Relaxed point defects in InLiSeS15Mg14 (Amm2)

Each is one defect in a periodic cell, named by the atoms that it adds and removes. Nearby atoms may have rearranged, and its site needn't be the most stable one. Unless it was free, the lattice is the bulk crystal's, which may come from another functional.

Mg in place of one Li atom (In4Li3Mg57S60Se4, charge +1), relaxed in r2SCAN:
128
Lattice="-7.4149 0 10.4451 7.4149 0 10.4451 0 14.8201 0" pbc="T T T"
Li 0 7.41 0.077
Se 0 0 2.6
S 0 3.714 2.615
S 0 11.108 2.615
S 0 7.411 2.671
S -1.842 1.837 5.237
S 1.842 1.837 5.237
Mg 0 3.678 5.226
S -1.88 5.521 5.215
S 1.88 5.521 5.215
In 0 7.41 5.2
S -1.88 9.299 5.215
S 1.88 9.299 5.215
Mg 0 11.143 5.226
S -1.842 12.984 5.237
S 1.842 12.984 5.237
Mg 0 0 5.29
S -3.703 0.001 7.846
S 3.703 0 7.846
Mg -1.877 1.876 7.828
Mg 1.878 1.876 7.828
S -3.706 3.696 7.833
S 0 3.69 7.836
S 3.706 3.696 7.833
S -3.708 7.41 7.82
Se 0 7.41 7.817
S 3.709 7.41 7.82
S -3.706 11.124 7.833
S 0 11.131 7.836
S 3.706 11.124 7.833
Mg -1.877 12.945 7.828
Mg 1.877 12.945 7.828
S 0 0.001 7.859
Mg -5.518 5.514 7.877
Mg -1.9 5.515 7.883
Mg 1.901 5.515 7.883
Mg 5.519 5.514 7.877
Mg -5.519 9.307 7.877
Mg -1.9 9.305 7.883
Mg 1.901 9.305 7.883
Mg 5.519 9.307 7.877
Mg -3.708 0 10.45
Mg 3.708 0 10.45
S -5.55 1.872 10.435
S -1.866 1.873 10.439
S 1.866 1.873 10.439
S 5.55 1.872 10.435
Mg -3.708 7.41 10.445
Mg 3.708 7.41 10.445
S -5.55 12.949 10.435
S -1.866 12.948 10.439
S 1.866 12.948 10.439
S 5.55 12.949 10.435
In 0 0 10.455
Mg -3.709 3.8 10.451
Mg 0 3.791 10.451
Mg 3.709 3.8 10.451
S -5.537 5.543 10.453
S -1.878 5.543 10.457
S 1.878 5.543 10.457
S 5.538 5.543 10.453
Li 0 7.411 10.524
S -5.537 9.278 10.453
S -1.878 9.278 10.457
S 1.879 9.278 10.457
S 5.537 9.278 10.453
Mg -3.709 11.021 10.452
Mg 0 11.03 10.452
Mg 3.709 11.021 10.451
S -3.713 0 13.048
S 3.713 0 13.048
Mg -5.552 5.557 13.015
Mg -1.86 5.556 13.021
Mg 1.86 5.556 13.021
Mg 5.552 5.557 13.016
Mg -5.552 9.264 13.015
Mg -1.86 9.265 13.021
Mg 1.86 9.265 13.021
Mg 5.552 9.264 13.015
Se 0 0 13.079
Mg -5.508 1.911 13.071
Mg -1.896 1.904 13.104
Mg 1.896 1.904 13.104
Mg 5.508 1.911 13.071
S -3.712 3.71 13.064
S 0 3.718 13.06
S 3.712 3.71 13.064
S -3.707 7.411 13.074
S 0 7.411 13.107
S 3.707 7.411 13.074
S -3.711 11.111 13.064
S 0 11.103 13.06
S 3.712 11.111 13.064
Mg -5.508 12.91 13.072
Mg -1.896 12.917 13.104
Mg 1.897 12.917 13.104
Mg 5.508 12.91 13.071
In 0 7.41 15.646
Mg -3.666 0 15.667
Li 0 0 15.745
Mg 3.666 0 15.667
S -1.886 1.875 15.676
S 1.887 1.875 15.676
Mg -3.695 3.638 15.672
Mg 0 3.64 15.67
Mg 3.696 3.638 15.672
S -1.873 5.532 15.66
S 1.873 5.532 15.66
Mg -3.7 7.41 15.673
Mg 3.701 7.41 15.673
S -1.873 9.289 15.66
S 1.873 9.289 15.66
Mg -3.695 11.182 15.673
Mg 0 11.181 15.67
Mg 3.696 11.182 15.673
S -1.886 12.946 15.677
S 1.887 12.946 15.677
Mg -1.859 1.861 18.237
Mg 1.859 1.861 18.237
Mg -1.859 12.96 18.237
Mg 1.859 12.96 18.237
S 0 0.001 18.303
S 0 3.693 18.279
Se 0 7.41 18.273
S 0 11.127 18.279
In 0 0 20.824
Mg 0 3.791 20.888
Mg 0 11.03 20.888

Mg in place of one In atom (In3Li4Mg57S60Se4, charge -1), relaxed in r2SCAN:
128
Lattice="-7.4149 0 10.4451 7.4149 0 10.4451 0 14.8201 0" pbc="T T T"
Mg 0 3.734 0.003
Mg 0 11.086 0.003
Li 0 7.411 0.076
Se 0 0 2.578
S 0 3.727 2.619
S 0 11.094 2.619
S 0 7.41 2.663
Mg -3.707 0 5.221
Li 0 0 5.215
Mg 3.707 0 5.221
S -1.881 1.87 5.231
S 1.881 1.87 5.231
Mg -3.708 3.612 5.228
Mg 0 3.62 5.222
Mg 3.708 3.612 5.228
S -1.874 5.532 5.218
S 1.874 5.532 5.218
Mg -3.707 7.41 5.226
In 0 7.411 5.203
Mg 3.707 7.41 5.227
S -1.875 9.289 5.217
S 1.875 9.288 5.218
Mg -3.708 11.209 5.228
Mg 0 11.2 5.222
Mg 3.707 11.209 5.228
S -1.88 12.95 5.231
S 1.88 12.95 5.231
S -3.701 0.001 7.846
S 3.701 0.001 7.846
Mg -1.863 1.854 7.795
Mg 1.863 1.854 7.795
S -3.71 3.695 7.831
S 0 3.695 7.834
S 3.711 3.695 7.831
S -3.71 7.411 7.821
Se 0.001 7.41 7.832
S 3.71 7.411 7.821
S -3.71 11.124 7.831
S 0 11.126 7.834
S 3.711 11.124 7.831
Mg -1.864 12.966 7.795
Mg 1.864 12.966 7.795
S 0 0 7.875
Mg -5.517 5.503 7.882
Mg -1.904 5.504 7.883
Mg 1.904 5.504 7.883
Mg 5.517 5.503 7.883
Mg -5.518 9.318 7.882
Mg -1.903 9.316 7.883
Mg 1.903 9.316 7.882
Mg 5.518 9.317 7.882
Mg -3.749 0 10.449
In 0 0 10.421
Mg 3.75 0 10.449
S -5.546 1.874 10.438
S -1.873 1.878 10.436
S 1.873 1.877 10.437
S 5.546 1.874 10.438
Mg -3.746 3.754 10.449
Mg 0 3.773 10.446
Mg 3.746 3.754 10.449
Mg -3.714 7.41 10.443
Mg 3.714 7.41 10.443
Mg 0 11.047 10.446
Mg -3.746 11.067 10.449
Mg 3.746 11.067 10.449
S -5.547 12.947 10.438
S -1.872 12.943 10.437
S 1.872 12.943 10.437
S 5.547 12.946 10.438
S -5.546 5.544 10.455
S -1.89 5.529 10.456
S 1.89 5.53 10.455
S 5.546 5.544 10.456
Li 0 7.41 10.522
S -5.546 9.276 10.455
S -1.891 9.29 10.455
S 1.891 9.29 10.455
S 5.545 9.276 10.455
S -3.698 0 13.047
S 3.698 0 13.047
Mg -5.554 5.546 13.016
Mg -1.869 5.546 13.014
Mg 1.868 5.545 13.014
Mg 5.554 5.546 13.016
Mg -5.555 9.275 13.016
Mg -1.868 9.275 13.014
Mg 1.867 9.275 13.014
Mg 5.555 9.274 13.016
Se 0 -0.001 13.057
Mg -5.542 1.872 13.073
Mg -1.901 1.896 13.101
Mg 1.901 1.896 13.101
Mg 5.542 1.871 13.073
S -3.712 3.708 13.064
S 0 3.719 13.058
S 3.712 3.708 13.064
S -3.71 7.411 13.071
S 0 7.41 13.101
S 3.709 7.411 13.071
S -3.712 11.111 13.064
S 0 11.102 13.058
S 3.712 11.111 13.064
Mg -5.542 12.949 13.073
Mg -1.902 12.924 13.102
Mg 1.902 12.924 13.102
Mg 5.542 12.949 13.073
In 0 7.411 15.639
S -1.878 1.869 15.68
S 1.878 1.869 15.68
Mg 0 3.621 15.67
S -1.874 5.531 15.656
S 1.874 5.532 15.657
S -1.875 9.29 15.656
S 1.875 9.289 15.656
Mg 0 11.199 15.671
S -1.877 12.951 15.681
S 1.877 12.951 15.681
Li 0 0 15.812
S 0 0 18.341
Mg -1.833 1.827 18.27
Mg 1.833 1.828 18.27
S 0 3.701 18.274
Se 0 7.409 18.266
S 0 11.12 18.274
Mg -1.834 12.993 18.27
Mg 1.834 12.993 18.27
Mg 0 0.001 20.853
